Relaxed structures: Zr3RhGa5

Films of Zr3RhGa5 with (10-10) faces were cut to different thicknesses. Each has the bulk's composition, and bare surfaces. Indices refer to the conventional cell of the ordered crystal (P-62m). The in-plane lattice was held at the bulk's, and all atoms relaxed.

Zr3RhGa5 (P-62m), relaxed in PBEsol:
{"group": "P-62m", "cell": {"a": 6.608, "c": 4.009}, "sites": [["Ga", "2d", "1/3", "2/3", 0.5], ["Ga", "3g", 0, 0.754, 0.5], ["Rh", "1a", 0, 0, 0], ["Zr", "3f", 0, 0.4125, 0]]}

The (10-10) surface of Zr3RhGa5 (P-62m), 5.7 Å film, relaxed in r2SCAN:
9
Lattice="6.6419 0 0 0 4.048 0 0 0 17.7151" pbc="T T F"
Zr 4.66 0 6.643
Ga 6.584 2.024 6.766
Ga 2.536 2.024 7.438
Zr 0.58 0 8.858
Rh 3.351 0 8.858
Ga 5.042 2.024 8.858
Ga 2.536 2.024 10.277
Ga 6.584 2.024 10.95
Zr 4.66 0 11.072

The (10-10) surface of Zr3RhGa5 (P-62m), 5.7 Å film, relaxed in PBEsol:
9
Lattice="6.6084 0 0 0 4.0086 0 0 0 17.7151" pbc="T T F"
Zr 4.633 0 6.653
Ga 6.56 2.004 6.767
Ga 2.512 2.004 7.44
Zr 0.571 0 8.858
Rh 3.344 0 8.858
Ga 5.021 2.004 8.858
Ga 2.512 2.004 10.275
Ga 6.56 2.004 10.948
Zr 4.633 0 11.062

The (10-10) surface of Zr3RhGa5 (P-62m), 11.4 Å film, relaxed in r2SCAN:
18
Lattice="6.6419 0 0 0 4.048 0 0 0 23.438" pbc="T T F"
Zr 4.588 0 6.684
Ga 6.528 2.024 6.734
Ga 2.529 2.024 7.367
Zr 0.588 0 8.727
Ga 4.996 2.024 8.859
Rh 3.331 0 8.958
Ga 2.541 2.024 10.239
Ga 0.038 2.024 10.726
Zr 4.751 0 11.269
Zr 1.43 0 12.169
Ga 3.359 2.024 12.712
Ga 5.862 2.024 13.199
Rh 0.01 0 14.48
Ga 1.675 2.024 14.579
Zr 3.909 0 14.711
Ga 5.85 2.024 16.071
Ga 3.208 2.024 16.704
Zr 1.267 0 16.753

The (10-10) surface of Zr3RhGa5 (P-62m), 11.4 Å film, relaxed in PBEsol:
18
Lattice="6.6084 0 0 0 4.0086 0 0 0 23.438" pbc="T T F"
Zr 4.574 0 6.716
Ga 6.51 2.004 6.761
Ga 2.515 2.004 7.385
Zr 0.581 0 8.756
Ga 4.973 2.004 8.869
Rh 3.312 0 8.966
Ga 2.519 2.004 10.254
Ga 0.032 2.004 10.734
Zr 4.721 0 11.264
Zr 1.416 0 12.174
Ga 3.337 2.004 12.704
Ga 5.823 2.004 13.184
Rh 0.008 0 14.472
Ga 1.669 2.004 14.569
Zr 3.885 0 14.682
Ga 5.819 2.004 16.053
Zr 1.27 0 16.722
Ga 3.206 2.004 16.677

The (10-10) surface of Zr3RhGa5 (P-62m), 17.2 Å film, relaxed in r2SCAN:
27
Lattice="6.6419 0 0 0 4.048 0 0 0 29.1609" pbc="T T F"
Zr 4.582 0 6.651
Ga 6.517 2.024 6.714
Ga 2.516 2.024 7.341
Zr 0.574 0 8.717
Ga 4.982 2.024 8.83
Rh 3.31 0 8.918
Ga 2.514 2.024 10.217
Ga 0.016 2.024 10.716
Zr 4.702 0 11.197
Zr 1.408 0 12.178
Ga 3.35 2.024 12.666
Ga 5.871 2.024 13.164
Rh 0.048 0 14.58
Zr 3.95 0 14.58
Ga 1.661 2.024 14.58
Ga 5.871 2.024 15.997
Ga 3.35 2.024 16.495
Zr 1.408 0 16.983
Zr 4.702 0 17.963
Ga 0.016 2.024 18.445
Ga 2.514 2.024 18.944
Rh 3.31 0 20.243
Ga 4.982 2.024 20.331
Zr 0.574 0 20.444
Ga 2.516 2.024 21.82
Ga 6.517 2.024 22.447
Zr 4.582 0 22.51

The (10-10) surface of Zr3RhGa5 (P-62m), 17.2 Å film, relaxed in PBEsol:
27
Lattice="6.6084 0 0 0 4.0086 0 0 0 29.1609" pbc="T T F"
Zr 4.568 0 6.696
Ga 6.5 2.004 6.751
Ga 2.503 2.004 7.374
Zr 0.567 0 8.76
Rh 3.295 0 8.943
Ga 4.962 2.004 8.853
Ga 2.496 2.004 10.245
Ga 0.013 2.004 10.737
Zr 4.677 0 11.217
Zr 1.398 0 12.193
Ga 3.33 2.004 12.675
Ga 5.835 2.004 13.168
Rh 0.044 0 14.58
Zr 3.925 0 14.58
Ga 1.654 2.004 14.58
Ga 5.835 2.004 15.993
Ga 3.33 2.004 16.486
Zr 1.398 0 16.968
Zr 4.677 0 17.944
Ga 0.013 2.004 18.424
Ga 2.496 2.004 18.916
Rh 3.295 0 20.218
Ga 4.962 2.004 20.308
Zr 0.567 0 20.401
Ga 2.503 2.004 21.787
Ga 6.5 2.004 22.41
Zr 4.568 0 22.465

The (10-10) surface of Zr3RhGa5 (P-62m), 22.9 Å film, relaxed in r2SCAN:
36
Lattice="6.6419 0 0 0 4.048 0 0 0 34.8838" pbc="T T F"
Zr 4.573 0 6.635
Ga 6.513 2.024 6.699
Ga 2.511 2.024 7.326
Zr 0.568 0 8.701
Ga 4.975 2.024 8.817
Rh 3.306 0 8.905
Ga 2.514 2.024 10.202
Ga 0.013 2.024 10.698
Zr 4.703 0 11.194
Zr 1.405 0 12.156
Ga 3.341 2.024 12.654
Ga 5.857 2.024 13.139
Rh 0.027 0 14.548
Zr 3.931 0 14.569
Ga 1.65 2.024 14.565
Ga 5.849 2.024 15.972
Ga 3.34 2.024 16.487
Zr 1.382 0 16.928
Zr 4.703 0 17.956
Ga 0.019 2.024 18.397
Ga 2.528 2.024 18.912
Zr 0.61 0 20.315
Rh 3.348 0 20.336
Ga 4.971 2.024 20.319
Ga 2.536 2.024 21.745
Ga 0.02 2.024 22.23
Zr 4.726 0 22.728
Zr 1.382 0 23.69
Ga 3.334 2.024 24.185
Ga 5.835 2.024 24.682
Rh 6.627 0 25.979
Ga 1.654 2.024 26.067
Zr 3.889 0 26.182
Ga 5.832 2.024 27.557
Zr 1.252 0 28.249
Ga 3.192 2.024 28.185

The (10-10) surface of Zr3RhGa5 (P-62m), 22.9 Å film, relaxed in PBEsol:
36
Lattice="6.6084 0 0 0 4.0086 0 0 0 34.8838" pbc="T T F"
Zr 4.561 0 6.698
Ga 6.497 2.004 6.754
Ga 2.5 2.004 7.375
Zr 0.563 0 8.761
Rh 3.292 0 8.946
Ga 4.956 2.004 8.858
Ga 2.496 2.004 10.246
Ga 0.011 2.004 10.736
Zr 4.678 0 11.228
Zr 1.396 0 12.189
Ga 3.321 2.004 12.679
Ga 5.822 2.004 13.161
Rh 0.023 0 14.568
Zr 3.905 0 14.584
Ga 1.643 2.004 14.58
Ga 5.813 2.004 15.983
Ga 3.32 2.004 16.492
Zr 1.374 0 16.935
Zr 4.679 0 17.949
Ga 0.016 2.004 18.392
Ga 2.509 2.004 18.9
Zr 0.601 0 20.3
Rh 3.327 0 20.316
Ga 4.947 2.004 20.304
Ga 2.518 2.004 21.723
Ga 0.017 2.004 22.205
Zr 4.7 0 22.695
Zr 1.374 0 23.656
Ga 3.315 2.004 24.148
Ga 5.8 2.004 24.638
Rh 6.596 0 25.938
Ga 1.652 2.004 26.026
Zr 3.867 0 26.123
Ga 5.804 2.004 27.509
Ga 3.192 2.004 28.13
Zr 1.257 0 28.186
